Relaxed surfaces of GeGa3Co4 (Im-3m)

Miller indices refer to the conventional cell with roughly a = 5.7 Å. A slab's termination, or an adsorbate's site, needn't be the most stable one. Unless it was free, the lattice is the bulk crystal's, which may come from another functional.

A (110) slab (16 Co, 12 Ga and 4 Ge atoms), relaxed in RPBE with the first 16 atoms held:
32
Lattice="5.8877 0 0 0 8.222 0 0 0 20.1845" pbc="T T F"
Ga 2.944 1.802 5.533
Ga 0 1.891 5.534
Ga 0 5.913 5.533
Ga 2.944 6.002 5.534
Co 1.522 3.905 5.892
Co 4.365 3.905 5.892
Co 1.422 8.016 5.892
Co 4.466 8.016 5.892
Co 1.472 1.845 7.815
Co 4.416 1.845 7.815
Ga 0 3.901 7.815
Ge 2.944 3.901 7.815
Co 1.472 5.956 7.815
Co 4.416 5.956 7.815
Ge 0 8.012 7.815
Ga 2.944 8.012 7.815
Co 1.492 3.915 9.805
Co 4.396 3.915 9.805
Co 1.452 8.026 9.805
Co 4.436 8.026 9.805
Ga 2.944 1.839 9.855
Ga 0 1.879 9.854
Ga 0 5.95 9.855
Ga 2.944 5.99 9.854
Co 1.471 1.858 11.815
Co 4.417 1.858 11.815
Co 1.473 5.969 11.815
Co 4.414 5.969 11.815
Ge 0 3.916 12.04
Ge 2.944 8.027 12.04
Ga 2.944 3.915 12.066
Ga 0 8.026 12.066

A (110) slab with N added as an adsorbate (16 Co, 12 Ga, 4 Ge and 1 N atoms, net moment 1 μB), relaxed in RPBE with the first 16 atoms held:
33
Lattice="5.8877 0 0 0 8.222 0 0 0 20.1845" pbc="T T F"
Ge 0 3.949 5.619
Ga 2.944 3.949 5.585
Ga 0 8.06 5.585
Ge 2.944 8.06 5.619
Co 1.471 1.892 5.845
Co 4.416 1.892 5.845
Co 1.473 6.003 5.845
Co 4.415 6.003 5.845
Ga 0 1.898 7.815
Ga 2.944 1.898 7.815
Co 1.472 3.953 7.815
Co 4.416 3.953 7.815
Ga 0 6.009 7.815
Ga 2.944 6.009 7.815
Co 1.472 8.064 7.815
Co 4.416 8.064 7.815
Ga 0 3.917 9.846
Ge 2.944 3.943 9.775
Co 1.471 6.028 9.823
Co 4.417 6.028 9.824
Ge 0 8.072 9.81
Co 1.465 1.86 9.858
Co 4.423 1.86 9.854
Ga 2.944 8.054 9.9
Co 1.602 3.993 11.721
Co 4.285 3.993 11.722
Co 1.299 7.979 11.871
Co 4.59 7.98 11.872
Ga 2.943 1.863 12.04
Ga 0.001 5.812 11.988
Ga 2.945 6.045 12.165
Ga 5.884 2.366 12.47
N 0.002 0.486 12.876

A (110) slab with N added as an adsorbate (16 Co, 12 Ga, 4 Ge and 1 N atoms, net moment 1.3 μB), relaxed in RPBE with the first 16 atoms held:
33
Lattice="5.8877 0 0 0 8.222 0 0 0 20.1845" pbc="T T F"
Ge 0 3.949 5.619
Ga 2.944 3.949 5.585
Ga 0 8.06 5.585
Ge 2.944 8.06 5.619
Co 1.471 1.892 5.845
Co 4.416 1.892 5.845
Co 1.473 6.003 5.845
Co 4.415 6.003 5.845
Ga 0 1.898 7.815
Ga 2.944 1.898 7.815
Co 1.472 3.953 7.815
Co 4.416 3.953 7.815
Ga 0 6.009 7.815
Ga 2.944 6.009 7.815
Co 1.472 8.064 7.815
Co 4.416 8.064 7.815
Ge 2.944 3.935 9.804
Co 1.471 5.978 9.823
Co 4.417 5.978 9.823
Ge 0 8.061 9.78
Co 1.478 1.924 9.853
Co 4.41 1.924 9.853
Ga 0 3.951 9.9
Ga 2.944 8.094 9.851
Co 1.348 8.009 11.724
Co 4.54 8.009 11.724
Co 1.651 4.008 11.864
Co 4.237 4.008 11.864
Ga 0 1.908 12.044
Ga 2.944 6.18 11.971
Ga 0 5.952 12.151
Ga 2.944 1.371 12.56
N 2.944 3.272 12.854

A (110) slab with N added as an adsorbate (16 Co, 12 Ga, 4 Ge and 1 N atoms, net moment 0.7 μB), relaxed in RPBE with the first 16 atoms held:
33
Lattice="5.8877 0 0 0 8.222 0 0 0 20.1845" pbc="T T F"
Ge 0 3.949 5.619
Ga 2.944 3.949 5.585
Ga 0 8.06 5.585
Ge 2.944 8.06 5.619
Co 1.471 1.892 5.845
Co 4.416 1.892 5.845
Co 1.473 6.003 5.845
Co 4.415 6.003 5.845
Ga 0 1.898 7.815
Ga 2.944 1.898 7.815
Co 1.472 3.953 7.815
Co 4.416 3.953 7.815
Ga 0 6.009 7.815
Ga 2.944 6.009 7.815
Co 1.472 8.064 7.815
Co 4.416 8.064 7.815
Co 1.48 1.861 9.843
Co 4.408 1.861 9.844
Ga 0 3.937 9.835
Ge 2.944 3.941 9.803
Ge 0 8.055 9.806
Co 1.473 6.014 9.85
Co 4.414 6.014 9.85
Ga 2.944 8.046 9.869
Co 1.513 3.916 11.745
Co 4.375 3.916 11.745
Co 1.302 8.011 11.84
Co 4.586 8.014 11.84
Ga 2.943 1.924 12.061
Ga 0 1.956 12.122
Ga 2.943 5.893 12.096
Ga 5.887 5.861 12.144
N 2.944 8.011 12.514

A (110) slab (16 Co, 12 Ga and 4 Ge atoms), relaxed in RPBE with the first 16 atoms held:
32
Lattice="5.8877 0 0 0 8.222 0 0 0 20.1845" pbc="T T F"
Ge 0 3.949 5.619
Ga 2.944 3.949 5.585
Ga 0 8.06 5.585
Ge 2.944 8.06 5.619
Co 1.471 1.892 5.845
Co 4.416 1.892 5.845
Co 1.473 6.003 5.845
Co 4.415 6.003 5.845
Ga 0 1.898 7.815
Ga 2.944 1.898 7.815
Co 1.472 3.953 7.815
Co 4.416 3.953 7.815
Ga 0 6.009 7.815
Ga 2.944 6.009 7.815
Co 1.472 8.064 7.815
Co 4.416 8.064 7.815
Co 1.473 1.904 9.816
Co 4.414 1.904 9.816
Ge 2.944 3.957 9.844
Co 1.472 6.015 9.816
Co 4.416 6.015 9.816
Ge 0 8.069 9.84
Ga 0 3.957 9.862
Ga 2.944 8.071 9.863
Co 1.529 3.977 11.766
Co 4.358 3.977 11.766
Co 1.41 8.086 11.768
Co 4.478 8.085 11.768
Ga 2.944 1.873 12.127
Ga 0 1.96 12.125
Ga 0 5.981 12.124
Ga 2.944 6.068 12.128
